Relaxed crystal structures

Y2(CN2)NCl (Cmmm), relaxed in r2SCAN:
{"group": "Cmmm", "cell": {"a": 9.127, "b": 13.007, "c": 3.69}, "sites": [["Y", "4g", 0.2152, 0, 0], ["Y", "4j", 0, 0.3677, 0.5], ["C", "4e", 0.25, 0.25, 0], ["N", "4h", 0.3437, 0, 0.5], ["N", "8p", 0.1683, 0.3245, 0], ["Cl", "4j", 0, 0.1223, 0.5]]}

K2CN2 (C2/m), relaxed in r2SCAN:
{"group": "C2/m", "cell": {"a": 5.784, "b": 5.687, "c": 5.741, "beta": 108.49}, "sites": [["K", "4i", 0.676, 0, 0.2872], ["C", "2a", 0, 0, 0], ["N", "4i", 0.1604, 0, 0.2025]]}

KAg(CN)2 (P-31c), relaxed in r2SCAN:
{"group": "P-31c", "cell": {"a": 7.272, "c": 17.861}, "sites": [["K", "2b", 0, 0, 0], ["K", "4f", "1/3", "2/3", 0.5084], ["Ag", "6h", 0.1812, 0.3624, 0.25], ["C", "12i", 0.2798, 0.3489, 0.3557], ["N", "12i", 0.3292, 0.3391, 0.4168]]}

Li31Cu(CN2)16 (I-42m), relaxed in r2SCAN:
{"group": "I-42m", "cell": {"a": 10.341, "c": 17.428}, "sites": [["Li", "2a", 0, 0, 0], ["Li", "4c", 0, 0.5, 0], ["Li", "4d", 0, 0.5, 0.25], ["Li", "4e", 0, 0, 0.2497], ["Li", "8f", 0.2501, 0, 0], ["Li", "8g", 0.2495, 0, 0.5], ["Li", "8i", 0.25, 0.25, 0.0001], ["Li", "8i", 0.2495, 0.2495, 0.7493], ["Li", "16j", 0.0001, 0.2504, 0.2495], ["Cu", "2b", 0, 0, 0.5], ["C", "8i", 0.1252, 0.1252, 0.3738], ["C", "8i", 0.1251, 0.1251, 0.8751], ["C", "16j", 0.1246, 0.3748, 0.6249], ["N", "8i", 0.1254, 0.1254, 0.3035], ["N", "8i", 0.1252, 0.1252, 0.8046], ["N", "8i", 0.125, 0.125, 0.9455], ["N", "8i", 0.126, 0.126, 0.4445], ["N", "16j", 0.1244, 0.3748, 0.6953], ["N", "16j", 0.125, 0.3749, 0.5544]]}

Na15Ag(CN2)8 (Cm), relaxed in r2SCAN:
{"group": "Im", "cell": {"a": 10.039, "b": 9.87, "c": 10.966, "beta": 109.54}, "sites": [["Ag", "2a", 0.3368, 0, 0.1646], ["Na", "2a", 0.8379, 0, 0.1549], ["Na", "4b", 0.587, 0.2485, 0.1531], ["Na", "2a", 0.3369, 0, 0.6519], ["Na", "2a", 0.8406, 0, 0.654], ["Na", "4b", 0.5888, 0.2509, 0.6549], ["Na", "2a", 0.1586, 0, 0.3466], ["Na", "2a", 0.6579, 0, 0.3431], ["Na", "4b", 0.4099, 0.2488, 0.3458], ["Na", "2a", 0.167, 0, 0.8521], ["Na", "2a", 0.6625, 0, 0.847], ["Na", "4b", 0.4116, 0.2495, 0.8455], ["C", "2a", 0.9982, 0, -0.0005], ["C", "2a", 0.4995, 0, -0.0038], ["C", "4b", 0.2485, 0.2475, -0.0012], ["C", "2a", -0.0013, 0, 0.5014], ["C", "2a", 0.5023, 0, 0.5043], ["C", "4b", 0.25, 0.2497, 0.5002], ["N", "2a", 0.0742, 0, 0.1144], ["N", "2a", 0.5814, 0, 0.1092], ["N", "4b", 0.3288, 0.2436, 0.1125], ["N", "2a", 0.0783, 0, 0.6151], ["N", "2a", 0.5873, 0, 0.6155], ["N", "4b", 0.3302, 0.2494, 0.6135], ["N", "2a", 0.4148, 0, 0.3943], ["N", "2a", 0.9189, 0, 0.3879], ["N", "4b", 0.1698, 0.2499, 0.3869], ["N", "2a", 0.4214, 0, 0.8823], ["N", "2a", 0.9211, 0, 0.8853], ["N", "4b", 0.1686, 0.2526, 0.8859]]}

Na15Cu(CN2)8 (Cm), no spin, relaxed in r2SCAN:
{"group": "Im", "cell": {"a": 10.101, "b": 9.751, "c": 11.054, "beta": 110.86}, "sites": [["Cu", "2a", 0.3454, 0, 0.1702], ["Na", "2a", 0.837, 0, 0.1557], ["Na", "4b", 0.5881, 0.2451, 0.1587], ["Na", "2a", 0.3332, 0, 0.6541], ["Na", "2a", 0.8358, 0, 0.6503], ["Na", "4b", 0.5853, 0.2539, 0.6539], ["Na", "2a", 0.1609, 0, 0.3388], ["Na", "2a", 0.6606, 0, 0.3415], ["Na", "4b", 0.4117, 0.2475, 0.3472], ["Na", "2a", 0.169, 0, 0.857], ["Na", "2a", 0.6622, 0, 0.8428], ["Na", "4b", 0.4148, 0.249, 0.8463], ["C", "2a", 0.9872, 0, -0.0068], ["C", "2a", 0.5058, 0, -0.0032], ["C", "4b", 0.2529, 0.228, 0.0071], ["C", "2a", -0.0033, 0, 0.503], ["C", "2a", 0.5016, 0, 0.4932], ["C", "4b", 0.2489, 0.2472, 0.5002], ["N", "2a", 0.0531, 0, 0.1104], ["N", "2a", 0.5902, 0, 0.1092], ["N", "4b", 0.328, 0.2032, 0.1213], ["N", "2a", 0.0681, 0, 0.6202], ["N", "2a", 0.5845, 0, 0.6069], ["N", "4b", 0.3256, 0.2443, 0.6154], ["N", "2a", 0.4191, 0, 0.3799], ["N", "2a", 0.9241, 0, 0.3867], ["N", "4b", 0.1725, 0.2498, 0.3848], ["N", "2a", 0.4239, 0, 0.883], ["N", "2a", 0.9211, 0, 0.8749], ["N", "4b", 0.178, 0.2543, 0.8949]]}

Na15Au(CN2)8 (Cm), no spin, relaxed in r2SCAN:
{"group": "Im", "cell": {"a": 10.26, "b": 9.749, "c": 11.355, "beta": 111.96}, "sites": [["Au", "2a", 0.3234, 0, 0.1307], ["Na", "2a", 0.8369, 0, 0.1624], ["Na", "4b", 0.5883, 0.2456, 0.1519], ["Na", "2a", 0.3343, 0, 0.6532], ["Na", "2a", 0.8398, 0, 0.6571], ["Na", "4b", 0.5806, 0.2524, 0.6585], ["Na", "2a", 0.1696, 0, 0.3382], ["Na", "2a", 0.6449, 0, 0.3311], ["Na", "4b", 0.4083, 0.2407, 0.3445], ["Na", "2a", 0.1662, 0, 0.847], ["Na", "2a", 0.6755, 0, 0.8542], ["Na", "4b", 0.4184, 0.2497, 0.843], ["C", "2a", 0.9848, 0, -0.0047], ["C", "2a", 0.5088, 0, -0.0117], ["C", "4b", 0.2464, 0.2378, -0.0017], ["C", "2a", -0.0056, 0, 0.5022], ["C", "2a", 0.514, 0, 0.521], ["C", "4b", 0.25, 0.2451, 0.5018], ["N", "2a", 0.0351, 0, 0.112], ["N", "2a", 0.5969, 0, 0.0975], ["N", "4b", 0.319, 0.2164, 0.1136], ["N", "2a", 0.0625, 0, 0.6183], ["N", "2a", 0.5994, 0, 0.6319], ["N", "4b", 0.3215, 0.2417, 0.6164], ["N", "2a", 0.4276, 0, 0.4113], ["N", "2a", 0.9256, 0, 0.3871], ["N", "4b", 0.1781, 0.2486, 0.3869], ["N", "2a", 0.4222, 0, 0.8779], ["N", "2a", 0.9346, 0, 0.8777], ["N", "4b", 0.1768, 0.2616, 0.8873]]}

Na15In(CN2)8 (Cm), no spin, relaxed in r2SCAN:
{"group": "Im", "cell": {"a": 10.18, "b": 10.083, "c": 11.067, "beta": 110.73}, "sites": [["In", "2a", 0.3265, 0, 0.1471], ["Na", "2a", 0.8395, 0, 0.1596], ["Na", "4b", 0.5872, 0.2511, 0.1522], ["Na", "2a", 0.3376, 0, 0.6536], ["Na", "2a", 0.8398, 0, 0.6578], ["Na", "4b", 0.5839, 0.247, 0.6563], ["Na", "2a", 0.1549, 0, 0.353], ["Na", "2a", 0.6625, 0, 0.3423], ["Na", "4b", 0.4101, 0.2535, 0.3458], ["Na", "2a", 0.1665, 0, 0.8467], ["Na", "2a", 0.6656, 0, 0.847], ["Na", "4b", 0.4116, 0.2488, 0.8455], ["C", "2a", 0.9922, 0, 0.006], ["C", "2a", 0.512, 0, -0.0062], ["C", "4b", 0.2459, 0.2647, -0.0022], ["C", "2a", 0.0003, 0, 0.5028], ["C", "2a", 0.4948, 0, 0.5021], ["C", "4b", 0.2498, 0.2488, 0.5004], ["N", "2a", 0.0618, 0, 0.1232], ["N", "2a", 0.595, 0, 0.1065], ["N", "4b", 0.325, 0.2702, 0.1119], ["N", "2a", 0.0822, 0, 0.6158], ["N", "2a", 0.5781, 0, 0.6139], ["N", "4b", 0.3286, 0.2462, 0.6145], ["N", "2a", 0.408, 0, 0.3902], ["N", "2a", 0.9193, 0, 0.3893], ["N", "4b", 0.1709, 0.2512, 0.3862], ["N", "2a", 0.4269, 0, 0.8822], ["N", "2a", 0.9249, 0, 0.8893], ["N", "4b", 0.1672, 0.2548, 0.8842]]}

Na23In(CN2)12 (Cm), relaxed in r2SCAN:
{"group": "Cm", "cell": {"a": 17.337, "b": 10.023, "c": 10.413, "beta": 119.6}, "sites": [["In", "2a", 0.1686, 0, 0.3164], ["Na", "2a", 0.6723, 0, 0.3304], ["Na", "2a", 0.5125, 0, 0.666], ["Na", "2a", 0.008, 0, 0.6614], ["Na", "2a", 0.835, 0, 0.9934], ["Na", "2a", 0.3411, 0, 0.993], ["Na", "4b", 0.3416, 0.2507, 0.4922], ["Na", "4b", 0.6741, 0.2505, 0.8285], ["Na", "4b", 0.0028, 0.2524, 0.1578], ["Na", "2a", 0.8257, 0, 0.6706], ["Na", "2a", 0.329, 0, 0.6686], ["Na", "2a", 0.4945, 0, 0.3408], ["Na", "2a", 0.9845, 0, 0.336], ["Na", "2a", 0.1614, 0, 0.0084], ["Na", "2a", 0.6577, 0, 0.0065], ["Na", "4b", 0.6579, 0.2468, 0.5047], ["Na", "4b", 0.325, 0.2488, 0.17], ["Na", "4b", 0.9923, 0.2504, 0.8363], ["C", "2a", 0.9913, 0, 0.9942], ["C", "2a", 0.4982, 0, -0.0018], ["C", "2a", 0.3441, 0, 0.3366], ["C", "2a", 0.8321, 0, 0.334], ["C", "2a", 0.6668, 0, 0.6693], ["C", "2a", 0.1639, 0, 0.6668], ["C", "4b", 0.1651, 0.2627, 0.1643], ["C", "4b", 0.5006, 0.2514, 0.5], ["C", "4b", 0.8314, 0.2516, 0.8288], ["N", "2a", -0.0015, 0, 0.1186], ["N", "2a", 0.5108, 0, 0.1256], ["N", "2a", 0.364, 0, 0.4679], ["N", "2a", 0.8507, 0, 0.4647], ["N", "2a", 0.6812, 0, 0.7978], ["N", "2a", 0.1849, 0, 0.7982], ["N", "4b", 0.1796, 0.2698, 0.2928], ["N", "4b", 0.5179, 0.2528, 0.63], ["N", "4b", 0.8452, 0.2509, 0.9569], ["N", "2a", 0.9852, 0, 0.8714], ["N", "2a", 0.4853, 0, 0.8704], ["N", "2a", 0.6519, 0, 0.5405], ["N", "2a", 0.1405, 0, 0.5336], ["N", "2a", 0.3231, 0, 0.205], ["N", "2a", 0.8146, 0, 0.2038], ["N", "4b", 0.8174, 0.2523, 0.7002], ["N", "4b", 0.4835, 0.2501, 0.37], ["N", "4b", 0.1507, 0.2511, 0.0366]]}

K23Tl(CN2)12 (Cm), relaxed in r2SCAN:
{"group": "Cm", "cell": {"a": 18.767, "b": 11.387, "c": 11.113, "beta": 114.66}, "sites": [["Tl", "2a", 0.1778, 0, 0.3319], ["K", "2a", 0.6778, 0, 0.3219], ["K", "2a", 0.5111, 0, 0.6544], ["K", "2a", 0.0106, 0, 0.6528], ["K", "2a", 0.8425, 0, 0.9881], ["K", "2a", 0.3458, 0, 0.9887], ["K", "4b", 0.3439, 0.2496, 0.4871], ["K", "4b", 0.6776, 0.2501, 0.8207], ["K", "4b", 0.0111, 0.2488, 0.1547], ["K", "2a", 0.8228, 0, 0.6793], ["K", "2a", 0.3223, 0, 0.6789], ["K", "2a", 0.491, 0, 0.3452], ["K", "2a", 0.9877, 0, 0.344], ["K", "2a", 0.1562, 0, 0.0157], ["K", "2a", 0.6556, 0, 0.0123], ["K", "4b", 0.6553, 0.2496, 0.5112], ["K", "4b", 0.323, 0.2498, 0.1784], ["K", "4b", 0.989, 0.2502, 0.8449], ["C", "2a", -0.002, 0, -0.0022], ["C", "2a", 0.5003, 0, -0.0008], ["C", "2a", 0.3357, 0, 0.3338], ["C", "2a", 0.8329, 0, 0.3337], ["C", "2a", 0.6669, 0, 0.6671], ["C", "2a", 0.1664, 0, 0.6706], ["C", "4b", 0.1668, 0.2521, 0.1656], ["C", "4b", 0.5, 0.2497, 0.5], ["C", "4b", 0.8331, 0.25, 0.8324], ["N", "2a", 0.0132, 0, 0.1173], ["N", "2a", 0.5205, 0, 0.1203], ["N", "2a", 0.3539, 0, 0.4546], ["N", "2a", 0.8528, 0, 0.4547], ["N", "2a", 0.6861, 0, 0.7879], ["N", "2a", 0.1899, 0, 0.792], ["N", "4b", 0.1864, 0.2534, 0.2867], ["N", "4b", 0.5196, 0.2498, 0.6209], ["N", "4b", 0.853, 0.2497, 0.9533], ["N", "2a", 0.9823, 0, 0.8782], ["N", "2a", 0.4801, 0, 0.8782], ["N", "2a", 0.6476, 0, 0.5463], ["N", "2a", 0.1412, 0, 0.5483], ["N", "2a", 0.3178, 0, 0.2137], ["N", "2a", 0.813, 0, 0.2128], ["N", "4b", 0.8131, 0.2504, 0.7113], ["N", "4b", 0.4805, 0.2496, 0.3791], ["N", "4b", 0.1472, 0.2505, 0.045]]}

K23In(CN2)12 (Cm), relaxed in B3LYP:
{"group": "Cm", "cell": {"a": 19.279, "b": 11.609, "c": 11.271, "beta": 115.93}, "sites": [["In", "2a", 0.1845, 0, 0.344], ["K", "2a", 0.6777, 0, 0.3238], ["K", "2a", 0.5094, 0, 0.6547], ["K", "2a", 0.0104, 0, 0.6504], ["K", "2a", 0.8367, 0, 0.9872], ["K", "2a", 0.3443, 0, 0.9925], ["K", "4b", 0.3432, 0.2523, 0.4908], ["K", "4b", 0.6758, 0.2506, 0.8237], ["K", "4b", 0.0101, 0.2462, 0.1538], ["K", "2a", 0.8247, 0, 0.6782], ["K", "2a", 0.3268, 0, 0.6859], ["K", "2a", 0.494, 0, 0.3421], ["K", "2a", 0.9896, 0, 0.3365], ["K", "2a", 0.1544, 0, 0.016], ["K", "2a", 0.6559, 0, 0.0121], ["K", "4b", 0.6572, 0.247, 0.5111], ["K", "4b", 0.3248, 0.2506, 0.1789], ["K", "4b", 0.9903, 0.249, 0.8424], ["C", "2a", 0.9919, 0, 0.9859], ["C", "2a", 0.5004, 0, 0.9984], ["C", "2a", 0.3341, 0, 0.3361], ["C", "2a", 0.8336, 0, 0.3345], ["C", "2a", 0.666, 0, 0.6671], ["C", "2a", 0.1688, 0, 0.6656], ["C", "4b", 0.1679, 0.2535, 0.1684], ["C", "4b", 0.5003, 0.2493, 0.4987], ["C", "4b", 0.8326, 0.2507, 0.8335], ["N", "2a", -0.0019, 0, 0.0991], ["N", "2a", 0.5169, 0, 0.117], ["N", "2a", 0.3405, 0, 0.4506], ["N", "2a", 0.8508, 0, 0.4534], ["N", "2a", 0.6805, 0, 0.785], ["N", "2a", 0.1859, 0, 0.784], ["N", "4b", 0.1853, 0.2568, 0.2874], ["N", "4b", 0.5164, 0.2484, 0.6172], ["N", "4b", 0.8476, 0.2522, 0.9515], ["N", "2a", 0.9858, 0, 0.8722], ["N", "2a", 0.4841, 0, 0.8798], ["N", "2a", 0.6511, 0, 0.5491], ["N", "2a", 0.1506, 0, 0.5458], ["N", "2a", 0.326, 0, 0.2223], ["N", "2a", 0.8163, 0, 0.2156], ["N", "4b", 0.8173, 0.2494, 0.7152], ["N", "4b", 0.4844, 0.25, 0.3802], ["N", "4b", 0.1505, 0.2501, 0.0495]]}

K23In(CN2)12 (P1), relaxed in B3LYP:
{"group": "P1", "cell": {"a": 11.223, "b": 11.61, "c": 11.275, "alpha": 89.21, "beta": 111.68, "gamma": 59.23}, "sites": [["In", "1a", 0.3678, 0.8321, 0.3429], ["K", "1a", 0.3544, 0.3164, 0.3246], ["K", "1a", 0.018, 0.4928, 0.6551], ["K", "1a", 0.0201, 0.9924, 0.6509], ["K", "1a", 0.6736, 0.1641, 0.9876], ["K", "1a", 0.6879, 0.6574, 0.9927], ["K", "1a", 0.6899, 0.9091, 0.4953], ["K", "1a", 0.6823, 0.409, 0.4865], ["K", "1a", 0.3502, 0.5768, 0.8181], ["K", "1a", 0.3521, 0.0745, 0.8296], ["K", "1a", 0.014, 0.2411, 0.1545], ["K", "1a", 0.0241, 0.7437, 0.1536], ["K", "1a", 0.6485, 0.1772, 0.6783], ["K", "1a", 0.6513, 0.6744, 0.6849], ["K", "1a", 0.9871, 0.5079, 0.3427], ["K", "1a", 0.9797, 0.0103, 0.3378], ["K", "1a", 0.3089, 0.8402, 0.0163], ["K", "1a", 0.3115, 0.3459, 0.0124], ["K", "1a", 0.3155, 0.5935, 0.503], ["K", "1a", 0.312, 0.0993, 0.5194], ["K", "1a", 0.6533, 0.9231, 0.1811], ["K", "1a", 0.6458, 0.4256, 0.1769], ["K", "1a", 0.9782, 0.26, 0.8431], ["K", "1a", 0.9809, 0.7604, 0.8416], ["C", "1a", 0.9842, 0.0101, 0.987], ["C", "1a", 0, 0.4987, 0.9989], ["C", "1a", 0.6688, 0.6682, 0.3365], ["C", "1a", 0.6665, 0.1655, 0.3347], ["C", "1a", 0.3315, 0.3351, 0.6674], ["C", "1a", 0.3359, 0.8375, 0.6687], ["C", "1a", 0.3351, 0.0783, 0.1755], ["C", "1a", 0.3345, 0.5717, 0.1617], ["C", "1a", 0.0019, 0.7498, 0.4978], ["C", "1a", -0.0019, 0.2531, 0.5001], ["C", "1a", 0.6636, 0.4199, 0.8315], ["C", "1a", 0.6654, 0.9179, 0.8353], ["N", "1a", -0.0027, 1.0053, 0.1004], ["N", "1a", 0.0333, 0.4816, 0.1175], ["N", "1a", 0.685, 0.6635, 0.4517], ["N", "1a", 0.7001, 0.1497, 0.4534], ["N", "1a", 0.3606, 0.3192, 0.7853], ["N", "1a", 0.3718, 0.8178, 0.7874], ["N", "1a", 0.3676, 0.0567, 0.2949], ["N", "1a", 0.3709, 0.5435, 0.2803], ["N", "1a", 0.0315, 0.7352, 0.6158], ["N", "1a", 0.0324, 0.2377, 0.619], ["N", "1a", 0.6946, 0.4059, 0.9497], ["N", "1a", 0.6952, 0.9022, 0.9533], ["N", "1a", 0.9711, 0.0148, 0.873], ["N", "1a", 0.9673, 0.5155, 0.8802], ["N", "1a", 0.3018, 0.3511, 0.5494], ["N", "1a", 0.2975, 0.8581, 0.5486], ["N", "1a", 0.6499, 0.6746, 0.2219], ["N", "1a", 0.6325, 0.1811, 0.2159], ["N", "1a", 0.6325, 0.4342, 0.7131], ["N", "1a", 0.6353, 0.9336, 0.7172], ["N", "1a", 0.9723, 0.7645, 0.3798], ["N", "1a", 0.9647, 0.2684, 0.3814], ["N", "1a", 0.3025, 0.099, 0.0577], ["N", "1a", 0.2985, 0.5996, 0.0426]]}

Ca15Sn(CN2)16 (R-3m), relaxed in B3LYP:
{"group": "R-3m", "cell": {"a": 14.971, "c": 14.855}, "sites": [["Sn", "3a", 0, 0, 0], ["Ca", "9e", 0.5, 0, 0], ["Ca", "18f", 0.252, 0, 0], ["Ca", "18h", 0.2501, 0.7499, 0.0004], ["C", "3b", 0, 0, 0.5], ["C", "9d", 0.5, 0, 0.5], ["C", "18g", 0.2494, 0, 0.5], ["C", "18h", 0.2478, 0.7522, 0.4989], ["N", "6c", 0, 0, 0.4176], ["N", "18h", 0.4996, 0.5004, 0.4176], ["N", "36i", 0.2487, -0.0013, 0.4176], ["N", "18h", 0.2504, 0.7496, 0.4167], ["N", "18h", 0.7548, 0.2452, 0.4187]]}

Sr15Sn(CN2)16 (R3m), relaxed in B3LYP:
{"group": "R3m", "cell": {"a": 16.054, "c": 15.168}, "sites": [["Sn", "3a", 0, 0, 0.0011], ["Sr", "9b", 0.4999, 0.5001, 0], ["Sr", "18c", 0.2503, 0.0013, 0.0007], ["Sr", "9b", 0.2496, 0.7504, 0.0009], ["Sr", "9b", 0.7498, 0.2502, 0.0005], ["C", "3a", 0, 0, 0.4992], ["C", "9b", 0.4995, 0.5005, 0.5021], ["C", "18c", 0.2502, 0.0004, 0.5003], ["C", "9b", 0.2464, 0.7536, 0.498], ["C", "9b", 0.7463, 0.2537, 0.4978], ["N", "3a", 0, 0, 0.4182], ["N", "3a", 0, 0, 0.5799], ["N", "9b", 0.4995, 0.5005, 0.4214], ["N", "9b", 0.4996, 0.5004, 0.583], ["N", "18c", 0.2495, 0, 0.4194], ["N", "18c", 0.75, 0.0009, 0.581], ["N", "9b", 0.2499, 0.7501, 0.4173], ["N", "9b", 0.7489, 0.2511, 0.5781], ["N", "9b", 0.7444, 0.2556, 0.4165], ["N", "9b", 0.2426, 0.7574, 0.5783]]}

Na23Ag(CN2)12 (Cm), relaxed in r2SCAN:
{"group": "Cm", "cell": {"a": 17.119, "b": 9.885, "c": 10.413, "beta": 119.41}, "sites": [["Ag", "2a", 0.1701, 0, 0.3364], ["Na", "2a", 0.6746, 0, 0.3286], ["Na", "2a", 0.5078, 0, 0.6611], ["Na", "2a", 0.0077, 0, 0.6615], ["Na", "2a", 0.8403, 0, 0.9944], ["Na", "2a", 0.3425, 0, 0.9946], ["Na", "4b", 0.3403, 0.248, 0.4937], ["Na", "4b", 0.6746, 0.2505, 0.8289], ["Na", "4b", 0.0079, 0.2491, 0.1624], ["Na", "2a", 0.8252, 0, 0.6713], ["Na", "2a", 0.3242, 0, 0.668], ["Na", "2a", 0.4927, 0, 0.3382], ["Na", "2a", 0.9907, 0, 0.3379], ["Na", "2a", 0.1612, 0, 0.0155], ["Na", "2a", 0.6587, 0, 0.0046], ["Na", "4b", 0.6581, 0.2511, 0.5051], ["Na", "4b", 0.3263, 0.2494, 0.1714], ["Na", "4b", 0.9919, 0.2502, 0.838], ["C", "2a", 0.9991, 0, 0.9992], ["C", "2a", 0.5007, 0, -0.0002], ["C", "2a", 0.3345, 0, 0.3313], ["C", "2a", 0.8324, 0, 0.3327], ["C", "2a", 0.6666, 0, 0.6663], ["C", "2a", 0.1661, 0, 0.6729], ["C", "4b", 0.1665, 0.2477, 0.1664], ["C", "4b", 0.4999, 0.2503, 0.5003], ["C", "4b", 0.8332, 0.2502, 0.8325], ["N", "2a", 0.0128, 0, 0.1273], ["N", "2a", 0.5178, 0, 0.1296], ["N", "2a", 0.3506, 0, 0.4608], ["N", "2a", 0.8477, 0, 0.4615], ["N", "2a", 0.6823, 0, 0.7953], ["N", "2a", 0.1843, 0, 0.8031], ["N", "4b", 0.1818, 0.2448, 0.2956], ["N", "4b", 0.5158, 0.2504, 0.6295], ["N", "4b", 0.8497, 0.2495, 0.9618], ["N", "2a", 0.9843, 0, 0.8708], ["N", "2a", 0.4836, 0, 0.8701], ["N", "2a", 0.651, 0, 0.5373], ["N", "2a", 0.1454, 0, 0.5415], ["N", "2a", 0.3212, 0, 0.2037], ["N", "2a", 0.817, 0, 0.2039], ["N", "4b", 0.8167, 0.2509, 0.703], ["N", "4b", 0.4841, 0.2501, 0.3713], ["N", "4b", 0.1512, 0.2517, 0.038]]}
